Relaxed structures from a DFT study of S on Rh's site at the coherent twin boundary on (111) in Rh (Fm-3m)

They can include metastable forms and reference structures, such as a clean host or a free molecule. Learned potentials proposed many of the starting structures, and made any amorphous part.

A guest at one site (Rh191S), relaxed in r2SCAN:
192
Lattice="8.0634 -4.6554 0 0 9.3109 0 0 0 35.1183" pbc="T T T"
Rh 4.032 -2.328 -0.003
Rh 6.72 -2.328 -0.003
Rh 2.688 0 -0.002
Rh 5.377 -0.001 0
Rh 1.344 2.328 -0.002
Rh 4.032 2.328 -0.002
Rh 6.719 2.328 -0.003
Rh 0 4.655 -0.003
Rh 2.688 4.657 0
Rh 5.376 4.655 -0.003
Rh 8.062 4.655 0
Rh 1.344 6.983 -0.003
Rh 5.376 -3.104 2.191
Rh 1.343 -0.775 2.192
Rh 4.032 -0.775 2.192
Rh 6.722 -0.778 2.198
Rh 0.001 1.551 2.192
Rh 2.688 1.552 2.195
Rh 5.375 1.551 2.192
Rh 1.345 3.879 2.192
Rh 4.03 3.879 2.192
Rh 6.717 3.878 2.198
Rh 0 6.207 2.191
Rh 2.688 6.211 2.198
Rh 6.721 -3.877 4.39
Rh 5.373 -1.552 4.39
Rh 8.06 -1.55 4.383
Rh 1.345 0.776 4.389
Rh 4.031 0.776 4.389
Rh 6.718 0.778 4.39
Rh 2.688 3.102 4.389
Rh 5.379 3.106 4.383
Rh 1.343 5.429 4.39
Rh 4.033 5.429 4.39
Rh 0.003 7.759 4.39
Rh 2.688 7.755 4.383
Rh 6.717 -2.325 6.575
Rh 0.003 0.002 6.577
Rh 2.688 -0.004 6.579
Rh 5.372 0.002 6.577
Rh 8.06 0.001 6.575
Rh 1.34 2.33 6.579
Rh 4.035 2.33 6.579
Rh 6.722 2.33 6.575
Rh 2.688 4.652 6.577
Rh 5.379 4.656 6.575
Rh 1.345 6.98 6.575
Rh 4.03 6.98 6.575
Rh 5.376 -3.104 8.777
Rh 8.058 -3.112 8.777
Rh 4.042 -0.777 8.777
Rh 6.726 -0.78 8.777
Rh 5.382 1.544 8.777
S 2.688 1.552 8.777
Rh 1.348 3.889 8.777
Rh 4.028 3.889 8.777
Rh 6.713 3.876 8.777
Rh 0 6.207 8.777
Rh 2.688 6.215 8.777
Rh 1.334 8.534 8.777
Rh 6.717 -2.325 10.98
Rh 0.003 0.002 10.977
Rh 2.688 -0.004 10.975
Rh 5.372 0.002 10.977
Rh 8.06 0.001 10.98
Rh 1.34 2.33 10.975
Rh 4.035 2.33 10.975
Rh 6.722 2.33 10.98
Rh 2.688 4.652 10.977
Rh 5.379 4.656 10.98
Rh 1.345 6.98 10.98
Rh 4.03 6.98 10.98
Rh 6.721 -3.877 13.165
Rh 5.373 -1.552 13.165
Rh 8.06 -1.55 13.171
Rh 1.345 0.776 13.165
Rh 4.031 0.776 13.165
Rh 6.718 0.778 13.165
Rh 2.688 3.102 13.165
Rh 5.379 3.106 13.171
Rh 1.343 5.429 13.165
Rh 4.033 5.429 13.165
Rh 0.003 7.759 13.165
Rh 2.688 7.755 13.171
Rh 5.376 -3.104 15.364
Rh 1.343 -0.775 15.363
Rh 4.032 -0.775 15.363
Rh 6.722 -0.778 15.357
Rh 0.001 1.551 15.363
Rh 2.688 1.552 15.36
Rh 5.375 1.551 15.363
Rh 1.345 3.879 15.363
Rh 4.03 3.879 15.363
Rh 6.717 3.878 15.357
Rh 0 6.207 15.364
Rh 2.688 6.211 15.357
Rh 4.032 -2.328 17.558
Rh 6.72 -2.328 17.558
Rh 2.688 0 17.557
Rh 5.377 -0.001 17.555
Rh 1.344 2.328 17.557
Rh 4.032 2.328 17.557
Rh 6.719 2.328 17.558
Rh 0 4.655 17.558
Rh 2.688 4.657 17.555
Rh 5.376 4.655 17.558
Rh 8.062 4.655 17.555
Rh 1.344 6.983 17.558
Rh 6.72 -3.879 19.752
Rh 2.688 -1.552 19.753
Rh 5.376 -1.552 19.752
Rh 1.345 0.776 19.752
Rh 4.031 0.776 19.752
Rh 6.72 0.776 19.752
Rh 0 3.104 19.753
Rh 2.688 3.103 19.752
Rh 5.376 3.104 19.753
Rh 1.344 5.431 19.752
Rh 4.032 5.431 19.752
Rh 0 7.759 19.752
Rh 5.376 -3.104 21.949
Rh 1.344 -0.776 21.949
Rh 4.032 -0.776 21.949
Rh 6.719 -0.776 21.948
Rh 0 1.552 21.949
Rh 2.688 1.552 21.948
Rh 5.376 1.552 21.949
Rh 1.344 3.88 21.949
Rh 4.032 3.88 21.949
Rh 6.72 3.88 21.948
Rh 0 6.207 21.949
Rh 2.688 6.207 21.948
Rh 4.032 -2.328 24.136
Rh 6.72 -2.328 24.136
Rh -0.001 0 24.136
Rh 2.688 0 24.136
Rh 5.376 0 24.136
Rh 1.344 2.328 24.136
Rh 4.031 2.328 24.136
Rh 6.719 2.328 24.136
Rh 0 4.655 24.136
Rh 2.688 4.656 24.136
Rh 5.376 4.655 24.136
Rh 1.344 6.983 24.136
Rh 6.719 -3.879 26.336
Rh 2.688 -1.551 26.336
Rh 5.375 -1.552 26.336
Rh 1.344 0.776 26.336
Rh 4.031 0.776 26.336
Rh 6.72 0.776 26.336
Rh 0 3.103 26.336
Rh 2.688 3.103 26.336
Rh 5.375 3.103 26.336
Rh 1.344 5.431 26.336
Rh 4.032 5.431 26.336
Rh 0 7.759 26.336
Rh 4.032 -2.328 28.537
Rh 6.72 -2.328 28.537
Rh -0.001 0 28.536
Rh 2.688 0 28.537
Rh 5.376 0 28.536
Rh 1.344 2.328 28.537
Rh 4.031 2.328 28.537
Rh 6.719 2.328 28.537
Rh 0 4.655 28.537
Rh 2.688 4.656 28.536
Rh 5.376 4.655 28.537
Rh 1.344 6.983 28.537
Rh 5.376 -3.104 30.724
Rh 1.344 -0.776 30.724
Rh 4.032 -0.776 30.724
Rh 6.719 -0.776 30.725
Rh 0 1.552 30.724
Rh 2.688 1.552 30.725
Rh 5.376 1.552 30.724
Rh 1.344 3.88 30.724
Rh 4.032 3.88 30.724
Rh 6.72 3.88 30.725
Rh 0 6.207 30.724
Rh 2.688 6.207 30.725
Rh 6.72 -3.879 32.921
Rh 2.688 -1.552 32.92
Rh 5.376 -1.552 32.921
Rh 1.345 0.776 32.92
Rh 4.031 0.776 32.92
Rh 6.72 0.776 32.921
Rh 0 3.104 32.92
Rh 2.688 3.103 32.92
Rh 5.376 3.104 32.92
Rh 1.344 5.431 32.921
Rh 4.032 5.431 32.921
Rh 0 7.759 32.921

A guest at one site (Rh191S), relaxed in r2SCAN:
192
Lattice="8.0634 -4.6554 0 0 9.3109 0 0 0 35.1183" pbc="T T T"
Rh 5.363 -3.097 2.172
Rh 1.346 -0.777 2.179
Rh 4.029 -0.774 2.193
Rh 6.719 -0.779 2.193
Rh 0 1.554 2.179
Rh 2.7 1.559 2.172
Rh 5.378 1.553 2.193
Rh 1.344 3.877 2.193
Rh 4.034 3.881 2.193
Rh 6.718 3.878 2.179
Rh 0 6.193 2.172
Rh 2.685 6.208 2.193
Rh 6.693 -3.864 4.376
Rh 2.7 -1.559 4.401
Rh 5.372 -1.55 4.389
Rh 1.371 0.792 4.376
Rh 4.035 0.778 4.389
Rh 6.719 0.772 4.389
Rh 0 3.117 4.401
Rh 2.691 3.106 4.389
Rh 5.364 3.097 4.401
Rh 1.344 5.427 4.389
Rh 4.028 5.433 4.389
Rh 0 7.728 4.376
S 0 0 6.079
Rh 4.04 -2.332 6.586
Rh 6.73 -2.327 6.602
Rh 2.684 -0.009 6.602
Rh 5.376 0 6.581
Rh 1.334 2.329 6.602
Rh 4.024 2.323 6.586
Rh 6.713 2.336 6.602
Rh 5.38 4.646 6.602
Rh 0 4.665 6.586
Rh 2.688 4.655 6.581
Rh 1.35 6.992 6.602
Rh 5.387 -3.11 8.785
Rh 1.339 -0.773 8.808
Rh 4.032 -0.78 8.785
Rh 6.723 -0.774 8.785
Rh 0 1.546 8.808
Rh 2.677 1.545 8.785
Rh 5.372 1.554 8.785
Rh 1.341 3.881 8.785
Rh 4.032 3.876 8.785
Rh 6.724 3.882 8.808
Rh 0 6.22 8.785
Rh 2.691 6.209 8.785
Rh 4.031 -2.327 10.987
Rh 6.718 -2.326 10.991
Rh 0 0 10.976
Rh 2.69 0.001 10.991
Rh 5.376 0 10.983
Rh 1.346 2.329 10.991
Rh 4.032 2.328 10.987
Rh 6.719 2.326 10.991
Rh 0 4.655 10.987
Rh 2.688 4.655 10.983
Rh 5.374 4.656 10.991
Rh 1.344 6.981 10.991
Rh 6.72 -3.88 13.174
Rh 2.689 -1.553 13.176
Rh 5.378 -1.552 13.169
Rh 1.343 0.775 13.174
Rh 4.03 0.774 13.169
Rh 6.719 0.778 13.169
Rh 0 3.105 13.176
Rh 2.686 3.103 13.169
Rh 5.374 3.103 13.176
Rh 1.345 5.434 13.169
Rh 4.033 5.43 13.169
Rh 0 7.76 13.174
Rh 5.375 -3.103 15.367
Rh 1.344 -0.776 15.368
Rh 4.032 -0.776 15.368
Rh 6.719 -0.776 15.368
Rh 0 1.552 15.368
Rh 2.689 1.552 15.367
Rh 5.376 1.551 15.368
Rh 1.344 3.88 15.368
Rh 4.031 3.88 15.368
Rh 6.719 3.879 15.368
Rh 0 6.206 15.367
Rh 2.688 6.207 15.368
Rh 4.032 -2.328 17.561
Rh 6.72 -2.328 17.563
Rh 0 0 17.562
Rh 2.688 0 17.563
Rh 5.376 0 17.56
Rh 1.344 2.327 17.563
Rh 4.031 2.328 17.561
Rh 6.72 2.328 17.563
Rh 0 4.656 17.561
Rh 2.688 4.655 17.56
Rh 5.376 4.656 17.563
Rh 1.344 6.983 17.563
Rh 6.719 -3.879 19.756
Rh 2.688 -1.552 19.757
Rh 5.376 -1.551 19.756
Rh 1.344 0.776 19.756
Rh 4.032 0.776 19.756
Rh 6.719 0.776 19.756
Rh 0 3.103 19.757
Rh 2.688 3.104 19.756
Rh 5.376 3.104 19.757
Rh 1.344 5.431 19.756
Rh 4.031 5.431 19.756
Rh 0 7.759 19.756
Rh 5.376 -3.104 21.951
Rh 1.344 -0.776 21.952
Rh 4.032 -0.776 21.951
Rh 6.72 -0.776 21.951
Rh 0 1.552 21.952
Rh 2.688 1.552 21.951
Rh 5.375 1.552 21.951
Rh 1.344 3.88 21.951
Rh 4.032 3.879 21.951
Rh 6.72 3.88 21.952
Rh 0 6.207 21.951
Rh 2.688 6.207 21.951
Rh 4.032 -2.328 24.137
Rh 6.719 -2.328 24.138
Rh 0 0 24.136
Rh 2.688 0 24.138
Rh 5.376 0 24.138
Rh 1.344 2.328 24.138
Rh 4.032 2.328 24.137
Rh 6.72 2.327 24.138
Rh 0 4.655 24.137
Rh 2.688 4.655 24.138
Rh 5.375 4.656 24.138
Rh 1.344 6.983 24.138
Rh 6.72 -3.88 26.336
Rh 2.688 -1.552 26.336
Rh 5.376 -1.552 26.336
Rh 1.343 0.776 26.336
Rh 4.031 0.776 26.336
Rh 6.72 0.776 26.336
Rh 0 3.104 26.336
Rh 2.688 3.103 26.336
Rh 5.375 3.103 26.336
Rh 1.344 5.432 26.336
Rh 4.032 5.431 26.336
Rh 0 7.76 26.336
Rh 4.031 -2.327 28.535
Rh 6.72 -2.328 28.536
Rh 0 0 28.533
Rh 2.688 0 28.536
Rh 5.376 0 28.535
Rh 1.344 2.328 28.536
Rh 4.032 2.328 28.535
Rh 6.72 2.328 28.536
Rh 0 4.655 28.535
Rh 2.688 4.655 28.535
Rh 5.376 4.655 28.536
Rh 1.344 6.983 28.536
Rh 5.376 -3.104 30.721
Rh 1.344 -0.776 30.723
Rh 4.031 -0.776 30.721
Rh 6.72 -0.777 30.721
Rh 0 1.551 30.723
Rh 2.688 1.552 30.721
Rh 5.376 1.552 30.721
Rh 1.344 3.879 30.721
Rh 4.033 3.88 30.721
Rh 6.72 3.88 30.723
Rh 0 6.207 30.721
Rh 2.687 6.208 30.721
Rh 6.719 -3.879 32.917
Rh 2.689 -1.553 32.92
Rh 5.375 -1.551 32.915
Rh 1.344 0.776 32.917
Rh 4.032 0.776 32.915
Rh 6.719 0.775 32.915
Rh 0 3.105 32.92
Rh 2.688 3.104 32.915
Rh 5.374 3.103 32.92
Rh 1.344 5.431 32.915
Rh 4.031 5.431 32.915
Rh 0 7.759 32.917
Rh 4.027 -2.325 35.106
Rh 6.719 -2.328 35.113
Rh 0 0 35.109
Rh 2.688 0.001 35.113
Rh 5.376 0 35.111
Rh 1.345 2.328 35.113
Rh 4.036 2.33 35.106
Rh 6.72 2.327 35.113
Rh 0 4.65 35.106
Rh 2.688 4.655 35.111
Rh 5.375 4.656 35.113
Rh 1.344 6.982 35.113

A guest at one site (Rh191S), relaxed in r2SCAN:
192
Lattice="8.0634 -4.6554 0 0 9.3109 0 0 0 35.1183" pbc="T T T"
Rh 5.375 -3.1 2.187
Rh 1.344 -0.773 2.16
Rh 4.019 -0.769 2.184
Rh 6.716 -0.777 2.187
Rh 0.003 1.55 2.16
Rh 2.685 1.55 2.16
Rh 5.377 1.556 2.187
Rh 1.344 3.865 2.184
Rh 4.036 3.879 2.187
Rh 6.732 3.887 2.184
Rh 0.003 6.204 2.187
Rh 2.685 6.204 2.187
Rh 6.722 -3.87 4.364
Rh 8.057 -1.559 4.364
Rh 5.368 -1.547 4.382
Rh 4.029 0.785 4.364
Rh 6.72 0.776 4.387
Rh 2.694 3.096 4.364
Rh 5.383 3.108 4.382
Rh 1.344 5.422 4.382
Rh 4.032 5.431 4.387
Rh 0.009 7.757 4.364
Rh 2.678 7.757 4.364
S 1.344 0.776 4.89
Rh 4.035 -2.329 6.578
Rh 6.709 -2.321 6.565
Rh 2.713 -0.014 6.593
Rh 5.379 -0.002 6.578
Rh 4.043 2.334 6.565
Rh 6.716 2.326 6.578
Rh 1.344 2.356 6.593
Rh 8.039 4.641 6.593
Rh 0 4.659 6.578
Rh 2.687 4.659 6.578
Rh 5.373 4.653 6.578
Rh 1.344 6.971 6.565
Rh 8.062 -3.103 8.792
Rh 4.047 -0.785 8.8
Rh 6.723 -0.776 8.778
Rh 5.374 1.549 8.778
Rh 2.689 1.553 8.792
Rh 8.062 1.555 8.778
Rh 1.344 3.898 8.8
Rh 4.028 3.88 8.778
Rh 6.704 3.871 8.8
Rh 2.69 6.21 8.778
Rh 5.377 6.204 8.778
Rh 1.344 8.533 8.792
Rh 6.72 -2.328 10.981
Rh 2.689 -0.001 10.98
Rh 5.378 0.001 10.987
Rh 8.062 0.002 10.987
Rh 1.344 2.329 10.98
Rh 4.031 2.327 10.981
Rh 6.719 2.326 10.987
Rh 2.689 4.657 10.987
Rh 5.374 4.656 10.987
Rh 8.062 4.655 10.98
Rh 1.344 6.984 10.981
Rh 4.032 6.981 10.987
Rh 6.72 -3.879 13.17
Rh 2.688 -1.552 13.17
Rh 5.376 -1.552 13.171
Rh 1.344 0.776 13.168
Rh 4.032 0.776 13.17
Rh 6.72 0.776 13.167
Rh 0 3.103 13.17
Rh 2.688 3.103 13.17
Rh 5.375 3.103 13.171
Rh 1.344 5.432 13.171
Rh 4.032 5.431 13.167
Rh 0 7.759 13.17
Rh 5.376 -3.104 15.365
Rh 1.344 -0.776 15.364
Rh 4.031 -0.776 15.365
Rh 6.72 -0.776 15.365
Rh 0 1.552 15.364
Rh 2.688 1.552 15.364
Rh 5.375 1.552 15.365
Rh 1.344 3.879 15.365
Rh 4.032 3.879 15.365
Rh 6.72 3.88 15.365
Rh 0 6.207 15.365
Rh 2.688 6.207 15.365
Rh 4.032 -2.328 17.558
Rh 6.72 -2.328 17.559
Rh 0 0 17.559
Rh 2.688 0 17.559
Rh 5.376 0 17.558
Rh 1.344 2.328 17.559
Rh 4.031 2.328 17.559
Rh 6.719 2.328 17.558
Rh 0 4.656 17.558
Rh 2.688 4.656 17.558
Rh 5.375 4.655 17.558
Rh 1.344 6.983 17.559
Rh 6.72 -3.879 19.752
Rh 2.688 -1.552 19.752
Rh 5.375 -1.552 19.753
Rh 1.344 0.776 19.753
Rh 4.032 0.776 19.752
Rh 6.72 0.776 19.752
Rh 0 3.104 19.752
Rh 2.688 3.104 19.752
Rh 5.376 3.104 19.753
Rh 1.344 5.431 19.753
Rh 4.032 5.431 19.752
Rh 0 7.759 19.752
Rh 5.376 -3.104 21.947
Rh 1.344 -0.776 21.948
Rh 4.032 -0.776 21.947
Rh 6.72 -0.776 21.947
Rh 0 1.552 21.948
Rh 2.688 1.552 21.948
Rh 5.375 1.552 21.947
Rh 1.344 3.88 21.947
Rh 4.032 3.879 21.947
Rh 6.719 3.879 21.947
Rh 0 6.207 21.947
Rh 2.688 6.207 21.947
Rh 4.032 -2.328 24.134
Rh 6.719 -2.327 24.133
Rh 0 0 24.134
Rh 2.688 0 24.134
Rh 5.376 0 24.134
Rh 1.344 2.327 24.134
Rh 4.032 2.328 24.133
Rh 6.719 2.328 24.134
Rh 0 4.655 24.134
Rh 2.688 4.655 24.134
Rh 5.376 4.655 24.134
Rh 1.344 6.982 24.133
Rh 6.719 -3.879 26.331
Rh 2.688 -1.552 26.331
Rh 5.375 -1.552 26.334
Rh 1.344 0.776 26.333
Rh 4.032 0.776 26.331
Rh 6.72 0.776 26.332
Rh 0 3.104 26.331
Rh 2.688 3.104 26.331
Rh 5.376 3.104 26.334
Rh 1.344 5.431 26.334
Rh 4.032 5.431 26.332
Rh 0 7.759 26.331
Rh 4.032 -2.328 28.532
Rh 6.719 -2.328 28.531
Rh 0.001 0 28.529
Rh 2.687 0 28.529
Rh 5.376 0 28.532
Rh 1.344 2.327 28.529
Rh 4.032 2.328 28.531
Rh 6.719 2.328 28.532
Rh 0 4.656 28.532
Rh 2.688 4.656 28.532
Rh 5.376 4.655 28.532
Rh 1.344 6.983 28.531
Rh 5.375 -3.103 30.717
Rh 1.344 -0.776 30.715
Rh 4.033 -0.776 30.718
Rh 6.718 -0.776 30.717
Rh 0 1.552 30.715
Rh 2.688 1.552 30.715
Rh 5.376 1.553 30.717
Rh 1.344 3.881 30.718
Rh 4.033 3.88 30.717
Rh 6.719 3.879 30.718
Rh 0.001 6.206 30.717
Rh 2.687 6.206 30.717
Rh 2.689 -1.551 32.907
Rh 5.379 -1.554 32.922
Rh 1.344 0.776 32.91
Rh 4.032 0.775 32.907
Rh 6.72 0.776 32.914
Rh 0.001 3.105 32.907
Rh 2.687 3.105 32.907
Rh 5.372 3.101 32.922
Rh 8.062 3.104 32.907
Rh 1.344 5.436 32.922
Rh 4.032 5.431 32.914
Rh 6.719 5.43 32.907
Rh 6.714 -2.325 35.099
Rh 0.001 0.001 35.1
Rh 2.686 0.001 35.1
Rh 5.373 0.004 35.11
Rh 8.061 -0.004 35.11
Rh 1.344 2.326 35.1
Rh 4.037 2.331 35.099
Rh 6.724 2.328 35.11
Rh 2.69 4.651 35.11
Rh 5.378 4.659 35.11
Rh 1.344 6.977 35.099
Rh 4.027 6.983 35.11

A guest at one site (Rh191S), relaxed in r2SCAN:
192
Lattice="8.0634 -4.6554 0 0 9.3109 0 0 0 35.1183" pbc="T T T"
Rh 5.387 -0.006 0.008
Rh 8.052 4.649 0.008
Rh 2.688 4.668 0.008
S 2.688 1.552 1.69
Rh 5.376 -3.104 2.195
Rh 1.337 -0.768 2.217
Rh 4.038 -0.768 2.217
Rh 6.728 -0.781 2.2
Rh 0.003 1.542 2.217
Rh 5.372 1.542 2.217
Rh 1.354 3.881 2.217
Rh 4.022 3.881 2.217
Rh 6.711 3.875 2.2
Rh 0 6.207 2.195
Rh 2.688 6.217 2.2
Rh 5.379 -1.551 4.396
Rh 2.688 -1.537 4.397
Rh 1.346 0.777 4.424
Rh 4.03 0.777 4.424
Rh 6.72 0.772 4.396
Rh 0.013 3.096 4.397
Rh 2.688 3.101 4.424
Rh 5.362 3.096 4.397
Rh 8.06 3.105 4.396
Rh 1.347 5.434 4.396
Rh 4.029 5.434 4.396
Rh 6.719 5.428 4.396
Rh 4.034 -2.324 6.583
Rh 6.722 -2.331 6.583
Rh 2.688 0.002 6.593
Rh 5.383 -0.004 6.594
Rh 1.346 2.327 6.593
Rh 4.03 2.327 6.593
Rh 6.717 2.324 6.583
Rh 0.004 4.655 6.583
Rh 2.688 4.664 6.594
Rh 5.371 4.655 6.583
Rh 8.056 4.651 6.594
Rh 1.342 6.987 6.583
Rh 5.376 -3.104 8.785
Rh 1.344 -0.777 8.791
Rh 4.032 -0.777 8.791
Rh 6.715 -0.773 8.775
Rh -0.001 1.552 8.791
Rh 2.688 1.552 8.788
Rh 5.376 1.552 8.791
Rh 1.343 3.88 8.791
Rh 4.032 3.88 8.791
Rh 6.724 3.882 8.775
Rh 0 6.207 8.785
Rh 2.688 6.202 8.775
Rh 6.719 -2.326 10.983
Rh 0 0 10.985
Rh 2.688 0 10.986
Rh 5.376 0 10.985
Rh 8.061 0 10.983
Rh 1.344 2.328 10.986
Rh 4.032 2.328 10.986
Rh 6.72 2.33 10.983
Rh 2.688 4.656 10.985
Rh 5.378 4.655 10.983
Rh 1.345 6.981 10.983
Rh 4.031 6.981 10.983
Rh 6.719 -3.88 13.171
Rh 2.688 -1.552 13.17
Rh 5.376 -1.552 13.171
Rh 1.343 0.776 13.171
Rh 4.032 0.776 13.171
Rh 6.72 0.776 13.171
Rh 0 3.104 13.17
Rh 2.688 3.104 13.171
Rh 5.376 3.104 13.17
Rh 1.344 5.432 13.171
Rh 4.032 5.432 13.171
Rh 0 7.759 13.171
Rh 5.376 -3.104 15.367
Rh 1.344 -0.776 15.366
Rh 4.031 -0.776 15.366
Rh 6.719 -0.776 15.364
Rh 0 1.552 15.366
Rh 2.688 1.552 15.365
Rh 5.375 1.552 15.366
Rh 1.344 3.879 15.366
Rh 4.032 3.879 15.366
Rh 6.72 3.88 15.364
Rh 0 6.207 15.367
Rh 2.688 6.207 15.364
Rh 4.031 -2.328 17.56
Rh 6.72 -2.327 17.56
Rh 0 0 17.56
Rh 2.688 0 17.56
Rh 5.376 0 17.56
Rh 1.344 2.328 17.56
Rh 4.032 2.328 17.56
Rh 6.719 2.328 17.56
Rh 0 4.655 17.56
Rh 2.688 4.656 17.56
Rh 5.376 4.655 17.56
Rh 1.344 6.983 17.56
Rh 6.72 -3.88 19.754
Rh 2.688 -1.552 19.753
Rh 5.375 -1.552 19.754
Rh 1.344 0.776 19.753
Rh 4.032 0.776 19.753
Rh 6.719 0.776 19.754
Rh 0 3.104 19.753
Rh 2.688 3.104 19.753
Rh 5.376 3.104 19.753
Rh 1.344 5.431 19.754
Rh 4.032 5.431 19.754
Rh 0 7.759 19.754
Rh 5.376 -3.104 21.949
Rh 1.344 -0.776 21.949
Rh 4.032 -0.776 21.949
Rh 6.72 -0.776 21.949
Rh 0 1.552 21.949
Rh 2.688 1.552 21.948
Rh 5.376 1.552 21.949
Rh 1.344 3.879 21.949
Rh 4.032 3.879 21.949
Rh 6.72 3.88 21.949
Rh 0 6.207 21.949
Rh 2.688 6.207 21.949
Rh 4.032 -2.328 24.135
Rh 6.72 -2.328 24.135
Rh 0 0 24.135
Rh 2.688 0 24.134
Rh 5.375 0 24.135
Rh 1.344 2.328 24.134
Rh 4.032 2.328 24.134
Rh 6.719 2.328 24.135
Rh 0 4.655 24.135
Rh 2.688 4.655 24.135
Rh 5.375 4.655 24.135
Rh 1.344 6.983 24.135
Rh 6.72 -3.88 26.333
Rh 2.688 -1.552 26.333
Rh 5.376 -1.551 26.333
Rh 1.345 0.776 26.335
Rh 4.031 0.776 26.335
Rh 6.719 0.776 26.333
Rh 0 3.104 26.333
Rh 2.688 3.103 26.335
Rh 5.376 3.104 26.333
Rh 1.344 5.431 26.333
Rh 4.031 5.431 26.333
Rh 0 7.76 26.333
Rh 4.032 -2.328 28.531
Rh 6.719 -2.328 28.531
Rh 2.688 -0.001 28.532
Rh 5.377 -0.001 28.535
Rh 1.343 2.328 28.532
Rh 4.032 2.328 28.532
Rh 6.72 2.327 28.531
Rh 0 4.656 28.531
Rh 2.688 4.657 28.535
Rh 5.376 4.656 28.531
Rh 8.062 4.655 28.535
Rh 1.344 6.983 28.531
Rh 5.376 -3.104 30.718
Rh 1.344 -0.777 30.72
Rh 4.031 -0.777 30.72
Rh 6.715 -0.773 30.713
Rh 0 1.553 30.72
Rh 2.688 1.552 30.716
Rh 5.376 1.553 30.72
Rh 1.343 3.879 30.72
Rh 4.033 3.879 30.72
Rh 6.724 3.882 30.713
Rh 0 6.207 30.718
Rh 2.688 6.202 30.713
Rh 6.722 -3.877 32.919
Rh 5.372 -1.551 32.919
Rh 8.052 -1.545 32.899
Rh 1.342 0.775 32.905
Rh 4.034 0.775 32.905
Rh 6.717 0.778 32.919
Rh 2.688 3.106 32.905
Rh 5.388 3.11 32.899
Rh 1.343 5.428 32.919
Rh 4.033 5.428 32.919
Rh 2.688 7.745 32.899
Rh 0.003 7.76 32.919
Rh 6.716 -2.325 35.114
Rh 2.688 -0.03 35.102
Rh 8.059 0.002 35.114
Rh 1.318 2.343 35.102
Rh 4.057 2.343 35.102
Rh 6.723 2.33 35.114
Rh 5.38 4.657 35.114
Rh 1.345 6.979 35.114
Rh 4.031 6.979 35.114
